Relaxed structures: I41/amd Sn(100) on P21/m MoTe2(001)

6 cells of Sn(100) on 5 of MoTe2(001), with [001] along [100]; the film is strained by −0.1% and −0.6% in the plane and +0.1% along its normal. The learned potential PET-MAD placed the film on the substrate, for up to three pairs of terminations. DFT then relaxed up to 6 Å on each side of the interface, with the rest of the substrate held and the rest of the film rigid, and the same atoms of each slab alone.

The interface (Mo20Sn48Te40), relaxed in r2SCAN+rVV10:
108
Lattice="0 6.3308 0 -17.4863 0 0 0 0 35.84" pbc="T T F"
Te -14.863 3.628 6.599
Te -11.366 3.628 6.599
Te -7.869 3.628 6.599
Te -4.371 3.628 6.599
Te -0.874 3.628 6.599
Te -16.612 0.441 7.171
Te -13.115 0.441 7.171
Te -9.618 0.441 7.171
Te -6.12 0.441 7.171
Te -2.623 0.441 7.171
Mo -16.611 4.297 8.548
Mo -13.113 4.297 8.548
Mo -9.616 4.297 8.548
Mo -6.119 4.297 8.548
Mo -2.622 4.297 8.548
Mo -14.866 2.01 8.751
Mo -11.368 2.01 8.751
Mo -7.871 2.01 8.751
Mo -4.374 2.01 8.751
Mo -0.877 2.01 8.751
Te -14.87 5.863 10.098
Te -11.373 5.863 10.098
Te -7.876 5.863 10.098
Te -4.378 5.863 10.098
Te -0.881 5.863 10.098
Te -16.612 2.672 10.7
Te -13.115 2.672 10.7
Te -9.617 2.672 10.7
Te -6.12 2.672 10.7
Te -2.623 2.672 10.7
Te -16.616 5.445 13.728
Te -13.111 5.457 13.733
Te -9.616 5.468 13.738
Te -6.123 5.47 13.741
Te -2.631 5.458 13.738
Te -14.863 2.327 14.311
Te -11.365 2.337 14.323
Te -7.87 2.344 14.327
Te -4.375 2.338 14.331
Te -0.88 2.329 14.313
Mo -14.861 4.81 15.686
Mo -11.357 4.816 15.691
Mo -7.87 4.82 15.697
Mo -4.383 4.817 15.696
Mo -0.881 4.81 15.691
Mo -16.615 0.76 15.858
Mo -13.121 0.767 15.866
Mo -9.619 0.779 15.878
Mo -6.127 0.78 15.881
Mo -2.614 0.768 15.873
Te -16.612 3.226 17.213
Te -13.118 3.236 17.228
Te -2.621 3.239 17.238
Te -9.619 3.254 17.261
Te -6.127 3.256 17.263
Te -14.869 0.129 17.803
Te -11.369 0.136 17.808
Te -7.873 0.147 17.816
Te -4.374 0.139 17.81
Te -0.869 0.129 17.809
Sn -16.556 3.171 20.444
Sn -13.61 2.851 20.48
Sn -2.015 2.85 20.509
Sn -10.705 2.965 20.908
Sn -7.803 2.726 20.955
Sn -4.906 2.958 20.973
Sn -16.551 0.018 21.112
Sn -7.809 5.796 21.084
Sn -13.647 5.876 21.112
Sn -1.968 5.881 21.115
Sn -10.73 6.144 21.128
Sn -4.886 6.14 21.124
Sn -16.548 1.734 23.68
Sn -13.662 4.156 23.678
Sn -1.952 4.156 23.681
Sn -13.658 1.099 23.786
Sn -1.953 1.101 23.789
Sn -7.813 1.16 23.788
Sn -10.748 1.606 23.768
Sn -4.872 1.569 23.795
Sn -7.81 4.277 23.798
Sn -10.749 4.685 23.837
Sn -4.868 4.666 23.841
Sn -16.55 4.778 23.785
Sn -13.635 0.019 26.716
Sn -7.806 0.019 26.716
Sn -1.977 0.019 26.716
Sn -16.548 2.606 26.715
Sn -10.719 2.606 26.715
Sn -4.891 2.606 26.715
Sn -13.635 3.184 26.716
Sn -7.806 3.184 26.716
Sn -1.977 3.184 26.716
Sn -16.548 5.771 26.715
Sn -10.719 5.771 26.715
Sn -4.891 5.771 26.715
Sn -13.641 1.015 29.551
Sn -7.813 1.015 29.551
Sn -1.984 1.015 29.551
Sn -16.555 1.735 29.586
Sn -10.727 1.735 29.586
Sn -4.898 1.735 29.586
Sn -13.641 4.18 29.551
Sn -7.813 4.18 29.551
Sn -1.984 4.18 29.551
Sn -16.555 4.9 29.586
Sn -10.727 4.9 29.586
Sn -4.898 4.9 29.586

The strained slab of I41/amd Sn(100) alone (Sn48), relaxed in r2SCAN+rVV10:
48
Lattice="0 6.3308 0 -17.4863 0 0 0 0 21.6" pbc="T T F"
Sn -13.639 2.753 6.471
Sn -7.81 2.754 6.471
Sn -1.981 2.751 6.472
Sn -16.553 3.071 6.486
Sn -10.724 3.065 6.486
Sn -4.895 3.067 6.486
Sn -13.639 5.918 6.472
Sn -7.81 5.919 6.471
Sn -1.981 5.916 6.472
Sn -16.553 6.237 6.486
Sn -10.724 6.231 6.486
Sn -4.895 6.233 6.486
Sn -13.642 1.115 9.222
Sn -7.813 1.115 9.222
Sn -1.984 1.114 9.222
Sn -16.556 1.643 9.246
Sn -10.727 1.643 9.247
Sn -4.899 1.644 9.246
Sn -13.642 4.281 9.222
Sn -7.813 4.28 9.222
Sn -1.984 4.28 9.222
Sn -16.556 4.808 9.246
Sn -10.727 4.808 9.247
Sn -4.899 4.809 9.246
Sn -13.634 0.062 12.198
Sn -7.805 0.062 12.198
Sn -1.976 0.062 12.198
Sn -16.547 2.649 12.198
Sn -10.719 2.649 12.198
Sn -4.89 2.649 12.198
Sn -13.634 3.228 12.198
Sn -7.805 3.228 12.198
Sn -1.976 3.228 12.198
Sn -16.547 5.815 12.198
Sn -10.719 5.815 12.198
Sn -4.89 5.815 12.198
Sn -13.641 1.059 15.034
Sn -7.812 1.059 15.034
Sn -1.983 1.059 15.034
Sn -13.641 4.224 15.034
Sn -7.812 4.224 15.034
Sn -1.983 4.224 15.034
Sn -16.555 1.778 15.068
Sn -10.726 1.778 15.068
Sn -4.897 1.778 15.068
Sn -16.555 4.943 15.068
Sn -10.726 4.943 15.068
Sn -4.897 4.943 15.068

The interface (Mo20Sn48Te40), relaxed in r2SCAN+rVV10:
108
Lattice="0 6.3308 0 -17.4863 0 0 0 0 35.84" pbc="T T F"
Te -16.607 5.041 6.608
Te -13.11 5.041 6.608
Te -9.613 5.041 6.608
Te -6.115 5.041 6.608
Te -2.618 5.041 6.608
Te -14.861 1.897 7.178
Te -11.364 1.897 7.178
Te -7.867 1.897 7.178
Te -4.369 1.897 7.178
Te -0.872 1.897 7.178
Mo -14.86 4.376 8.559
Mo -11.363 4.376 8.559
Mo -7.865 4.376 8.559
Mo -4.368 4.376 8.559
Mo -0.871 4.376 8.559
Mo -16.612 0.332 8.759
Mo -13.115 0.332 8.759
Mo -9.618 0.332 8.759
Mo -6.121 0.332 8.759
Mo -2.623 0.332 8.759
Te -16.611 2.803 10.108
Te -13.113 2.803 10.108
Te -9.616 2.803 10.108
Te -6.119 2.803 10.108
Te -2.622 2.803 10.108
Te -14.863 5.999 10.708
Te -11.366 5.999 10.708
Te -7.869 5.999 10.708
Te -4.372 5.999 10.708
Te -0.874 5.999 10.708
Te -11.365 3.3 13.722
Te -4.371 3.287 13.737
Te -0.878 3.287 13.735
Te -14.867 3.304 13.754
Te -7.865 3.303 13.758
Te -16.616 0.089 14.339
Te -13.112 0.099 14.316
Te -9.619 0.098 14.317
Te -6.118 0.089 14.345
Te -2.624 0.089 14.312
Mo -16.643 3.939 15.702
Mo -13.09 3.947 15.693
Mo -9.642 3.948 15.695
Mo -6.09 3.939 15.706
Mo -2.624 3.944 15.689
Mo -4.348 1.648 15.881
Mo -0.895 1.648 15.879
Mo -14.846 1.661 15.878
Mo -11.366 1.665 15.865
Mo -7.892 1.661 15.883
Te -14.858 5.518 17.228
Te -11.368 5.531 17.23
Te -7.877 5.517 17.234
Te -4.354 5.505 17.267
Te -0.89 5.506 17.264
Te -16.619 2.279 17.81
Te -13.105 2.304 17.815
Te -9.631 2.305 17.819
Te -6.113 2.277 17.811
Te -2.621 2.301 17.818
Sn -14.368 5.473 20.415
Sn -8.426 5.487 20.432
Sn -11.399 5.828 20.487
Sn -2.662 5.612 20.929
Sn -17.228 5.874 20.99
Sn -5.574 5.879 21.021
Sn -14.302 2.291 21.149
Sn -17.214 2.757 21.119
Sn -11.4 2.78 21.113
Sn -5.586 2.765 21.115
Sn -8.499 2.305 21.153
Sn -2.657 2.42 21.151
Sn -14.29 0.659 23.727
Sn -8.514 0.659 23.725
Sn -11.403 4.58 23.683
Sn -2.657 0.798 23.807
Sn -17.205 1.231 23.845
Sn -5.598 1.22 23.848
Sn -11.401 1.312 23.817
Sn -14.288 3.948 23.785
Sn -8.517 3.952 23.789
Sn -2.655 4.051 23.824
Sn -17.198 4.446 23.808
Sn -5.601 4.423 23.821
Sn -17.227 2.307 26.736
Sn -11.398 2.307 26.736
Sn -5.57 2.307 26.736
Sn -14.314 2.885 26.737
Sn -8.485 2.885 26.737
Sn -2.656 2.885 26.737
Sn -17.227 5.472 26.736
Sn -11.398 5.472 26.736
Sn -5.57 5.472 26.736
Sn -14.314 6.051 26.737
Sn -8.485 6.051 26.737
Sn -2.656 6.051 26.737
Sn -14.32 0.716 29.572
Sn -8.492 0.716 29.572
Sn -2.663 0.716 29.572
Sn -17.234 1.435 29.607
Sn -11.406 1.435 29.607
Sn -5.577 1.435 29.607
Sn -14.32 3.881 29.572
Sn -8.492 3.881 29.572
Sn -2.663 3.881 29.572
Sn -17.234 4.601 29.607
Sn -11.406 4.601 29.607
Sn -5.577 4.601 29.607
